Relaxed structures from a DFT study of these cases:
- Al on Ga's site with added F near the interface of amorphous Al2O3 on amorphous InGaZnO4
- Al on Ga's site near the interface of amorphous Al2O3 on amorphous InGaZnO4

They can include metastable forms and reference structures, such as a clean host or a free molecule. Learned potentials proposed many of the starting structures, and made any amorphous part.

A periodic cell (Al53FGa19In20O158Zn20, charge -1), relaxed in r2SCAN:
271
Lattice="11 0 0 0 11 0 0 0 25.6374" pbc="T T T"
O 7.59 9.473 0.22
O 0.289 9.907 0.224
Ga 8.289 3.728 0.315
In 2.564 3.932 0.486
O 5.714 7.155 0.623
Zn 6.926 0.239 0.654
Zn 3.572 0.533 0.687
Ga 5.694 5.277 1.08
O 8.966 5.296 1.091
In 3.582 7.489 1.053
O 1.394 7.699 1.1
In 9.426 9.083 1.067
O 5.856 3.204 1.172
In 10.949 6.123 1.166
O 3.837 5.368 1.289
O 3.375 9.758 1.522
O 3.066 2.2 1.625
O 9.073 2.625 1.596
Zn 10.971 2.869 1.642
O 0.4 0.952 1.745
Zn 1.502 9.628 1.812
O 0.923 4.437 2.177
O 5.778 0.27 2.27
O 9.652 7.492 2.5
O 8.829 10.546 2.523
Ga 5.815 2.08 2.573
O 6.395 5.513 2.857
Zn 8.438 5.777 2.963
O 4.343 7.658 3.045
Ga 10.406 0.269 3.127
Ga 2.833 2.007 3.425
O 0.424 9.672 3.443
In 4.344 9.851 3.407
Zn 8.862 2.816 3.509
O 1.109 6.694 3.636
O 7.183 2.002 3.802
O 4.595 2.636 3.878
Ga 10.761 7.92 3.922
O 2.92 0.299 4.007
Zn 4.995 4.65 3.973
Ga 1.34 4.856 3.967
In 7.445 10.898 4.216
O 9.341 4.494 4.253
Zn 2.928 7.082 4.256
In 6.028 7.299 4.322
O 1.629 2.979 4.391
O 6.097 9.362 4.373
O 10.107 1.425 4.526
O 3.211 5.15 4.544
Zn 1.687 10.092 4.938
O 7.914 6.854 5.002
O 3.085 8.799 5.073
Ga 5.629 2.366 5.54
O 6.144 4.157 5.519
O 8.774 10.066 5.628
Zn 0.053 2.968 5.681
O 10.624 8.052 5.688
O 0.83 4.933 5.881
O 6.524 0.852 5.96
In 8.238 4.941 5.951
O 5.031 6.829 6.149
In 2.723 4.006 6.36
In 9.802 0.521 6.621
O 4.024 2.271 6.561
O 1.025 10.62 6.608
In 8.712 8.186 6.664
Zn 0.301 6.591 6.784
In 3.84 8.31 6.972
Zn 2.626 0.867 7.097
O 9.657 2.602 7.067
O 1.379 2.529 7.226
O 9.391 6.175 7.324
Zn 5.587 5.392 7.384
O 4.148 10.396 7.368
O 1.738 7.825 7.616
In 6.321 10.829 7.742
O 7.337 4.449 7.789
O 7.028 8.813 7.843
O 3.932 4.488 7.987
Al 0.779 9.393 7.958
O 8.336 0.46 8.285
O 10.211 8.584 8.381
In 8 2.604 8.543
Ga 4.297 2.708 8.535
F 10.784 10.911 8.524
O 5.976 1.909 8.617
In 0.201 3.153 8.855
Zn 8.455 5.573 8.985
O 3.195 1.206 9.107
O 4.155 8.347 9.1
O 5.877 6.114 9.276
Ga 3.795 10.246 9.269
O 1.885 9.833 9.364
O 9.379 3.93 9.615
Zn 2.209 7.625 9.584
In 6.265 8.154 9.675
O 5.591 10.464 9.912
O 1.703 3.973 10.027
Zn 1.486 0.613 10.111
Ga 9.971 7.895 10.07
In 9.295 0.16 10.185
O 10.798 1.609 10.235
O 8.286 7.085 10.229
O 4.51 3.414 10.373
Ga 4.675 5.283 10.372
O 0.491 6.976 10.472
Zn 5.979 1.427 10.566
O 7.923 1.695 10.659
O 3.191 6.427 10.775
Ga 2.846 3.014 11.202
O 9.763 9.416 11.214
In 9.297 2.938 11.644
O 2.204 1.391 11.728
In 1.257 5.391 11.651
O 3.388 9.372 11.82
O 5.438 5.943 12.026
Zn 7.546 6.273 11.96
Ga 4.215 7.532 11.972
O 5.898 8.492 11.951
O 5.176 1.266 12.286
O 10.993 3.78 12.303
Zn 5.044 10.357 12.28
O 8.137 4.538 12.408
O 2.868 4.243 12.543
O 10.089 1.111 12.808
Ga 0.927 1.295 13.036
Ga 9.811 8.958 13.036
O 8.317 7.773 13.176
Ga 2.299 9.155 13.312
Zn 4.365 4.913 13.436
O 0.551 8.296 13.409
O 3.26 7.377 13.515
Ga 5.92 2.063 13.72
O 0.714 5.625 13.73
Ga 6.705 8.457 13.748
O 7.758 2.2 13.867
O 1.509 10.769 13.91
O 5.876 3.876 14.048
O 6.273 10.209 14.047
Al 0.089 4.03 14.081
Al 7.776 4.058 14.062
O 0.997 2.534 14.354
O 9.482 9.937 14.545
Al 0.685 7.032 14.675
In 9.304 1.079 14.794
O 9.467 3.843 14.857
O 7.489 5.591 15.037
O 3.114 9.26 15.107
O 5.75 7.619 15.205
Al 3.665 7.536 15.325
O 5.318 1.455 15.405
O 4.13 5.719 15.35
O 10.218 7.249 15.607
Al 1.936 10.459 15.642
Al 6.2 10.936 15.654
O 3.081 3.419 15.847
Al 5.841 5.68 15.804
O 1.997 6.826 15.799
Al 9.821 8.991 16.009
Al 1.42 2.535 16.097
O 0.683 4.278 16.149
Al 2.465 5.075 16.088
Al 8.658 6.497 16.052
O 7.844 0.289 16.236
O 2.252 1.007 16.321
Al 4.599 2.767 16.429
O 8.194 8.254 16.352
O 0.452 9.684 16.372
O 10.541 1.881 16.489
Al 9.835 3.586 16.672
O 5.748 4.109 16.787
O 5.539 9.764 16.784
Al 6.513 8.223 16.919
O 8.079 2.809 17.239
O 8.934 5.152 17.204
O 3.993 7.684 17.297
O 6.658 6.398 17.357
Al 7.288 4.324 17.622
O 2.728 10.17 17.712
Al 7.901 1.153 17.776
Al 4.2 9.333 17.842
O 4.291 1.945 17.947
O 2.546 5.224 17.866
O 1.546 2.586 18.078
Al 0.978 9.592 18.086
Al 2.632 1.058 18.158
Al 2.745 6.897 18.317
O 10.317 3.52 18.508
O 6.484 0.539 18.649
Al 10.885 1.799 18.642
Al 1.155 4.322 18.613
O 1.379 7.957 18.562
O 10.198 9.105 18.594
O 6.749 8.511 18.705
O 0.867 0.216 18.837
O 9.32 0.824 18.769
O 0.117 5.761 18.879
Al 7.207 6.797 19.135
Al 9.461 5.055 19.213
O 7.472 4.743 19.332
O 8.942 6.841 19.339
Al 10.698 7.448 19.278
Al 5.117 1.516 19.479
O 4.558 9.357 19.63
Al 9.481 10.314 19.668
Al 6.385 9.976 19.787
O 3.333 0.891 19.903
O 3.462 6.758 19.94
O 1.867 4.26 20.336
O 5.952 6.394 20.337
O 5.997 2.805 20.449
O 0.443 1.923 20.457
O 7.991 10.182 20.515
Al 0.972 0.21 20.727
Al 4.85 7.769 20.733
Al 6.16 4.628 20.776
O 2.057 9.76 20.847
O 5.57 0.356 20.883
O 9.779 4.71 20.943
Al 2.954 5.482 21.041
O 0.112 7.474 21.006
Al 3.751 10.465 20.951
O 10.439 10.388 21.101
Al 1.304 3.012 21.469
O 6.206 8.777 21.457
O 4.379 4.571 21.612
Al 6.602 1.661 21.814
Al 0.068 5.781 21.814
Al 1.667 8.176 21.77
O 3.623 8.265 21.998
Al 7.593 9.614 22.138
O 8.27 2.336 22.241
O 1.841 6.286 22.154
O 7.194 4.856 22.292
Al 8.875 4.193 22.385
O 1.009 0.47 22.544
O 2.698 2.461 22.491
O 0.451 3.983 22.64
O 3.866 10.932 22.758
Al 4.147 3.378 22.905
Al 10.612 10.244 22.882
O 6.989 0.1 23.007
O 9.06 9.073 22.992
O 5.618 2.413 23.114
O 9.794 5.937 23.09
Al 2.477 0.865 23.314
O 0.767 8.855 23.27
O 5.029 6.428 23.564
Al 4.156 7.901 23.62
Al 6.581 5.75 23.706
Al 5.349 10.819 23.733
Al 9.282 7.459 23.763
Al 8.708 1.719 23.864
O 9.999 0.527 24.187
O 9.312 3.536 24.193
O 7.584 7.155 24.186
O 5.372 9.113 24.245
Al 0.094 3.931 24.331
O 4.057 3.477 24.672
O 2.831 8.024 24.738
O 2.158 0.544 24.975
Al 5.714 2.649 25.01
Al 1.048 8.379 25.003
O 6.686 4.585 25.082
O 5.191 0.816 25.199
O 7.502 1.944 25.166
O 0.992 5.143 25.211
O 10.265 7.66 25.226
Al 6.573 8.215 25.201
O 0.575 2.57 25.341
Al 0.449 0.738 25.511

A periodic cell (Al53FGa19In20O158Zn20, charge -1), relaxed in r2SCAN:
271
Lattice="11 0 0 0 11 0 0 0 25.6374" pbc="T T T"
O 7.581 9.476 0.223
O 0.298 9.918 0.209
Ga 8.312 3.753 0.303
In 2.565 3.952 0.459
Zn 6.936 0.251 0.653
Zn 3.552 0.57 0.673
O 5.716 7.18 0.668
Ga 5.684 5.275 1.047
In 9.433 9.097 1.036
O 5.826 3.213 1.145
O 8.945 5.344 1.084
In 10.938 6.145 1.134
In 3.56 7.496 1.076
O 1.387 7.72 1.109
O 3.833 5.38 1.272
O 3.37 9.815 1.542
O 3.063 2.23 1.624
O 9.13 2.677 1.577
O 0.417 0.966 1.722
Zn 0.037 2.898 1.651
Zn 1.495 9.648 1.81
O 0.924 4.522 2.178
O 5.829 0.297 2.322
O 9.713 7.537 2.493
O 8.846 10.575 2.467
Ga 5.828 2.132 2.569
O 6.382 5.491 2.823
Zn 8.489 5.798 2.962
Ga 10.417 0.283 3.099
O 4.25 7.694 3.068
Ga 2.842 2.069 3.429
In 4.32 9.888 3.425
Zn 8.921 2.852 3.494
O 0.484 9.731 3.494
O 1.166 6.775 3.747
O 7.223 2.083 3.754
O 4.608 2.696 3.873
Ga 10.795 7.981 3.936
Zn 4.984 4.701 4.011
Ga 1.357 4.919 3.98
O 2.959 0.379 4.073
In 6.06 7.284 4.092
In 7.395 10.952 4.11
O 1.593 3.035 4.318
O 9.401 4.527 4.26
O 6.088 9.343 4.365
O 10.142 1.446 4.484
Zn 2.959 7.145 4.466
O 3.209 5.184 4.614
O 7.945 6.846 4.829
Zn 1.739 10.188 5.005
O 3.154 8.896 5.205
Ga 5.646 2.452 5.526
O 6.211 4.214 5.508
O 8.753 10.126 5.481
Zn 0.12 3.005 5.652
O 10.541 8.135 5.702
O 6.467 0.889 5.851
O 0.824 4.975 5.911
In 8.277 4.979 5.934
O 5.123 6.751 5.957
In 8.504 8.252 6.416
In 9.852 0.523 6.518
In 2.751 4.189 6.498
O 4.099 2.464 6.613
O 0.95 10.755 6.675
Zn 0.191 6.613 6.761
In 4.514 8.521 6.813
O 9.738 2.615 6.996
Zn 2.719 1.019 7.11
O 1.479 2.59 7.176
O 9.258 6.405 7.344
O 4.179 10.582 7.285
Zn 5.707 5.446 7.355
O 6.665 8.843 7.416
O 1.596 7.72 7.589
In 6.367 10.963 7.679
O 7.446 4.433 7.778
Al 1.023 9.36 7.794
O 8.415 0.447 8.095
O 4.053 4.624 8.095
F 10.379 9.314 8.291
In 8.102 2.545 8.493
O 6.063 1.963 8.637
Ga 4.386 2.774 8.585
In 0.241 2.959 8.837
O 4.226 8.403 8.929
Zn 8.55 5.505 9.017
O 3.268 1.266 9.132
O 6.029 6.244 9.239
O 1.975 9.844 9.221
Ga 3.851 10.29 9.16
Zn 2.253 7.589 9.441
O 10.834 1.021 9.558
O 9.444 3.721 9.616
In 6.355 8.319 9.632
O 8.334 8.929 9.728
O 5.635 10.492 9.797
O 1.674 3.964 9.945
In 9.184 10.811 10.066
Zn 1.556 0.475 10.167
Ga 4.722 5.364 10.228
O 4.532 3.482 10.392
O 0.475 7.069 10.378
Ga 9.782 7.882 10.474
Zn 6.049 1.343 10.576
O 8 1.482 10.611
O 8.681 6.451 10.62
O 3.241 6.482 10.671
Ga 2.83 3.078 11.151
In 1.153 5.431 11.545
O 10.164 9.464 11.469
O 2.102 1.474 11.679
In 9.185 2.83 11.66
O 3.357 9.383 11.815
Ga 4.226 7.536 11.935
O 5.428 5.921 11.978
Zn 7.456 6.117 12.037
O 5.874 8.514 11.968
O 10.944 3.728 12.146
O 5.169 1.243 12.264
Zn 4.99 10.338 12.383
O 2.778 4.323 12.482
O 8.046 4.356 12.47
O 10.099 1.179 12.863
Ga 0.937 1.309 13.083
O 8.348 7.8 13.224
Ga 9.875 8.979 13.213
Ga 2.288 9.105 13.315
Zn 4.328 4.911 13.381
O 3.294 7.344 13.488
O 0.597 8.262 13.548
Ga 5.87 2.033 13.728
O 0.559 5.601 13.691
Ga 6.718 8.454 13.739
Al 10.99 3.981 13.897
O 1.542 10.778 13.895
O 7.704 2.127 13.967
O 5.811 3.843 14.065
Al 7.739 3.969 14.137
O 6.262 10.203 14.062
O 1.009 2.621 14.356
Al 0.654 6.952 14.731
O 9.532 9.935 14.721
In 9.295 1.047 14.855
O 9.485 3.803 14.864
O 7.489 5.543 15.047
O 3.138 9.241 15.09
O 5.757 7.598 15.201
O 4.142 5.695 15.344
Al 3.682 7.512 15.302
O 5.271 1.418 15.409
Al 1.966 10.449 15.62
O 10.238 7.221 15.723
Al 6.194 10.924 15.668
Al 5.84 5.655 15.805
O 2.017 6.767 15.777
O 3.078 3.4 15.86
Al 1.41 2.533 16.116
Al 2.516 5.056 16.126
Al 8.652 6.479 16.066
Al 9.858 8.964 16.21
O 7.818 0.274 16.274
O 2.252 0.999 16.312
Al 4.598 2.748 16.431
O 0.715 4.268 16.403
O 8.186 8.22 16.378
O 0.538 9.652 16.379
O 10.556 1.866 16.487
Al 9.857 3.573 16.691
O 5.75 4.081 16.788
O 5.545 9.744 16.79
Al 6.506 8.198 16.915
O 8.075 2.788 17.241
O 8.923 5.124 17.211
O 3.991 7.681 17.296
O 6.642 6.37 17.363
Al 7.284 4.301 17.629
O 2.773 10.184 17.739
Al 7.889 1.142 17.798
O 2.619 5.221 17.896
Al 4.226 9.319 17.859
O 4.299 1.937 17.956
O 1.551 2.535 18.113
Al 1.045 9.586 18.075
Al 2.652 1.051 18.159
Al 2.766 6.894 18.334
O 10.292 3.483 18.535
Al 1.135 4.319 18.484
O 10.161 9.077 18.454
O 1.387 7.95 18.571
O 6.476 0.524 18.669
Al 10.89 1.78 18.67
O 6.735 8.49 18.708
O 9.321 0.8 18.766
O 0.105 5.75 18.832
O 0.853 0.174 18.852
Al 7.2 6.779 19.134
Al 9.461 5.037 19.202
Al 10.696 7.423 19.238
O 7.462 4.731 19.337
O 8.938 6.832 19.329
Al 5.115 1.504 19.492
O 4.569 9.345 19.649
Al 9.493 10.273 19.627
Al 6.391 9.96 19.792
O 3.341 0.881 19.916
O 3.466 6.769 19.959
O 1.837 4.266 20.295
O 5.955 6.386 20.35
O 0.43 1.886 20.475
O 5.994 2.795 20.457
O 8.009 10.149 20.5
Al 0.976 0.178 20.723
Al 6.157 4.62 20.774
Al 4.856 7.761 20.751
O 2.074 9.741 20.845
O 5.581 0.344 20.9
O 9.772 4.713 20.934
Al 2.937 5.463 21.013
O 0.115 7.464 20.97
Al 3.76 10.454 20.959
O 10.454 10.32 21.066
Al 1.297 3.02 21.429
O 6.215 8.768 21.474
O 4.369 4.567 21.605
Al 6.605 1.655 21.817
Al 0.067 5.775 21.79
Al 1.673 8.156 21.755
O 3.63 8.258 22.014
O 1.837 6.276 22.14
Al 7.602 9.613 22.134
O 8.271 2.336 22.242
O 7.192 4.851 22.292
Al 8.876 4.192 22.377
O 1.003 0.428 22.54
O 2.683 2.454 22.468
O 0.445 3.977 22.619
O 3.868 10.931 22.765
Al 4.137 3.365 22.888
Al 10.614 10.219 22.864
O 7.001 0.098 23.015
O 9.065 9.073 22.993
O 5.612 2.401 23.114
O 9.797 5.938 23.078
Al 2.468 0.861 23.295
O 0.766 8.827 23.258
O 5.032 6.43 23.603
Al 4.156 7.902 23.635
Al 6.587 5.753 23.699
Al 5.354 10.819 23.737
Al 9.284 7.455 23.753
Al 8.709 1.719 23.864
O 10.002 0.53 24.179
O 9.317 3.543 24.191
O 7.586 7.157 24.191
Al 0.101 3.939 24.311
O 5.371 9.116 24.254
O 4.053 3.475 24.655
O 2.835 8.037 24.756
O 2.156 0.56 24.959
Al 5.713 2.647 25.001
Al 1.054 8.387 24.996
O 6.697 4.594 25.077
O 5.2 0.813 25.213
O 7.508 1.953 25.173
O 0.99 5.161 25.187
O 10.268 7.667 25.215
Al 6.567 8.213 25.207
O 0.593 2.59 25.331
Al 0.448 0.754 25.492

A periodic cell (Al53FGa19In20O158Zn20, net moment 1 μB), relaxed in r2SCAN:
271
Lattice="11 0 0 0 11 0 0 0 25.6374" pbc="T T T"
O 7.569 9.474 0.191
O 0.282 9.91 0.199
Ga 8.297 3.778 0.291
In 2.555 3.924 0.49
Zn 6.968 0.262 0.64
O 5.698 7.153 0.617
Zn 3.557 0.54 0.691
In 3.565 7.49 1.036
In 9.414 9.078 1.012
Ga 5.667 5.277 1.081
O 8.953 5.354 1.064
O 1.379 7.713 1.107
O 5.812 3.214 1.162
In 10.948 6.132 1.199
O 3.813 5.374 1.278
O 3.343 9.769 1.525
O 9.073 2.672 1.56
Zn 10.969 2.869 1.625
O 0.39 0.952 1.72
O 3.066 2.199 1.654
Zn 1.465 9.647 1.807
O 0.926 4.422 2.182
O 5.793 0.258 2.289
O 8.788 10.604 2.38
O 9.603 7.548 2.511
Ga 5.779 2.096 2.559
O 6.36 5.516 2.863
Zn 8.407 5.827 2.94
O 4.301 7.644 3.034
Ga 10.347 0.287 3.074
O 0.373 9.706 3.441
In 4.235 9.817 3.435
Ga 2.801 2.014 3.453
Zn 8.836 2.914 3.467
O 1.01 6.684 3.632
O 7.19 2.02 3.735
O 4.584 2.626 3.901
Ga 10.71 7.963 3.938
O 2.871 0.305 4.035
Zn 4.985 4.644 3.999
Ga 1.269 4.836 3.979
In 7.303 10.853 3.97
O 9.34 4.597 4.181
Zn 2.85 7.058 4.187
In 5.976 7.279 4.322
O 10.084 1.489 4.434
O 1.607 2.974 4.446
O 5.976 9.354 4.439
O 3.18 5.147 4.528
O 7.863 6.835 5.026
O 2.971 8.758 5.041
Zn 1.592 10.124 4.955
O 8.692 10.043 5.364
Ga 5.627 2.382 5.547
O 6.146 4.163 5.559
O 10.613 8.143 5.727
Zn 0.033 2.981 5.766
O 6.631 0.906 5.914
O 0.809 4.959 5.873
In 8.289 4.872 5.984
O 4.988 6.822 6.156
In 9.152 0.813 6.277
In 2.733 4.07 6.371
In 8.622 8.222 6.522
O 4.024 2.293 6.59
O 9.229 2.917 6.662
Zn 0.272 6.592 6.74
O 1.329 10.546 6.739
In 3.776 8.312 6.913
Zn 2.612 0.939 7.1
O 1.368 2.669 7.273
O 4.186 10.385 7.319
Zn 5.599 5.435 7.412
O 9.403 6.323 7.367
In 6.242 10.814 7.65
O 1.666 7.765 7.655
O 7.068 8.837 7.819
F 10.59 0.879 7.886
O 7.335 4.564 7.88
Al 0.875 9.374 7.933
O 3.927 4.512 8.032
O 8.184 0.499 8.131
In 7.949 2.657 8.526
O 5.956 1.922 8.642
Ga 4.293 2.732 8.582
O 10.228 9.134 8.629
In 0.272 2.963 8.993
Zn 8.604 5.558 9.009
O 4.102 8.344 9.045
O 3.203 1.2 9.119
Ga 3.79 10.245 9.202
O 5.848 6.189 9.301
O 1.872 9.838 9.387
O 9.436 3.78 9.589
Zn 2.24 7.616 9.59
In 6.261 8.197 9.643
In 9.46 10.968 9.721
O 5.589 10.395 9.85
Ga 10.006 7.976 10.138
O 1.645 3.893 10.236
O 8.356 7.088 10.223
Zn 1.616 0.527 10.274
O 10.878 1.372 10.344
O 4.503 3.456 10.416
Ga 4.695 5.306 10.379
O 0.499 6.976 10.424
Zn 6.096 1.247 10.522
O 8.03 1.456 10.539
O 3.204 6.429 10.815
Ga 2.923 3.023 11.33
O 9.757 9.462 11.265
In 9.245 2.594 11.72
In 1.299 5.456 11.676
O 2.304 1.389 11.839
O 3.391 9.37 11.846
Zn 7.603 6.295 11.949
O 5.495 5.942 12.037
Ga 4.254 7.542 11.987
O 5.913 8.507 11.96
O 5.242 1.247 12.23
O 10.722 3.883 12.344
Zn 5.027 10.351 12.332
O 8.293 4.533 12.383
O 2.859 4.282 12.643
O 10.194 1.083 12.948
Ga 1.019 1.229 13.135
Ga 9.818 9.003 13.054
O 8.339 7.772 13.191
O 0.568 8.308 13.421
Ga 2.326 9.127 13.351
Zn 4.422 4.936 13.452
O 3.293 7.352 13.52
Ga 5.984 2.04 13.666
O 7.842 2.182 13.737
O 0.622 5.654 13.678
Ga 6.73 8.462 13.753
O 5.964 3.859 13.944
O 1.576 10.733 13.989
Al 7.823 4.063 14.054
O 6.281 10.213 14.055
Al 0.077 4.07 14.191
O 1.054 2.605 14.303
O 9.493 9.921 14.598
Al 0.684 7.038 14.674
In 9.322 1.052 14.856
O 9.448 3.821 14.902
O 7.513 5.6 15.019
O 3.179 9.237 15.123
O 5.779 7.625 15.218
Al 3.702 7.521 15.333
O 5.358 1.48 15.362
O 4.178 5.71 15.357
O 10.241 7.232 15.641
Al 2.014 10.425 15.722
Al 6.197 10.94 15.659
O 3.11 3.425 15.846
Al 5.882 5.713 15.822
O 2.022 6.802 15.754
Al 1.447 2.551 16.08
O 0.697 4.299 16.073
Al 2.501 5.076 16.089
Al 8.669 6.497 16.07
Al 9.857 8.972 16.054
O 7.834 0.312 16.241
O 2.276 1.025 16.312
Al 4.627 2.767 16.418
O 8.219 8.252 16.375
O 0.491 9.664 16.388
O 10.575 1.893 16.476
Al 9.813 3.566 16.707
O 5.788 4.105 16.746
O 5.55 9.767 16.792
Al 6.541 8.238 16.933
O 8.936 5.143 17.213
O 8.092 2.798 17.26
O 4 7.669 17.304
O 6.68 6.402 17.362
Al 7.296 4.316 17.637
O 2.743 10.166 17.668
Al 7.903 1.144 17.8
Al 4.213 9.321 17.848
O 4.32 1.945 17.931
O 2.544 5.226 17.861
O 1.561 2.607 18.064
Al 0.992 9.589 18.106
Al 2.65 1.077 18.152
Al 2.76 6.89 18.34
O 10.332 3.517 18.509
Al 10.908 1.798 18.649
Al 1.173 4.325 18.647
O 1.396 7.954 18.57
O 10.208 9.103 18.585
O 6.49 0.53 18.656
O 6.76 8.512 18.714
O 0.899 0.225 18.828
O 9.344 0.812 18.756
O 0.124 5.758 18.874
Al 9.468 5.056 19.223
Al 7.216 6.798 19.151
O 7.479 4.742 19.339
O 8.953 6.841 19.34
Al 10.709 7.443 19.281
Al 5.127 1.513 19.481
O 4.557 9.351 19.629
Al 9.482 10.305 19.671
Al 6.386 9.969 19.805
O 3.35 0.889 19.883
O 3.472 6.747 19.954
O 1.877 4.263 20.35
O 5.957 6.391 20.34
O 6.002 2.801 20.448
O 0.457 1.929 20.45
O 7.996 10.19 20.523
Al 0.98 0.213 20.729
Al 4.855 7.765 20.744
Al 6.158 4.623 20.785
O 2.062 9.766 20.834
O 5.569 0.351 20.884
O 9.791 4.704 20.944
O 0.12 7.472 21.005
Al 3.758 10.466 20.954
Al 2.961 5.484 21.066
O 10.45 10.385 21.091
O 6.213 8.778 21.449
Al 1.305 3.013 21.482
O 4.385 4.565 21.617
Al 6.602 1.656 21.823
Al 0.074 5.783 21.826
Al 1.669 8.183 21.772
O 3.622 8.278 21.993
Al 7.593 9.618 22.147
O 8.27 2.338 22.241
O 1.846 6.295 22.166
O 7.193 4.857 22.292
Al 8.874 4.2 22.386
O 1.008 0.478 22.54
O 2.701 2.457 22.483
O 0.463 3.998 22.646
O 3.866 10.937 22.758
Al 4.146 3.373 22.909
Al 10.611 10.248 22.879
O 6.979 0.098 23.011
O 9.064 9.077 22.988
O 5.614 2.409 23.117
O 9.785 5.939 23.081
Al 2.478 0.866 23.314
O 0.769 8.863 23.262
O 5.02 6.432 23.545
Al 4.143 7.902 23.617
Al 6.571 5.752 23.702
Al 5.342 10.821 23.747
Al 9.272 7.457 23.757
Al 8.709 1.733 23.868
O 9.996 0.536 24.178
O 9.315 3.548 24.187
O 7.572 7.16 24.173
O 5.353 9.112 24.241
Al 0.097 3.948 24.336
O 4.047 3.472 24.671
O 2.816 8.019 24.731
O 2.157 0.548 24.972
Al 5.707 2.647 25.012
Al 1.038 8.378 24.996
O 6.68 4.592 25.081
O 5.188 0.815 25.217
O 7.496 1.952 25.161
O 0.981 5.157 25.229
O 10.265 7.656 25.212
Al 6.554 8.212 25.192
O 0.588 2.577 25.327
Al 0.445 0.743 25.494
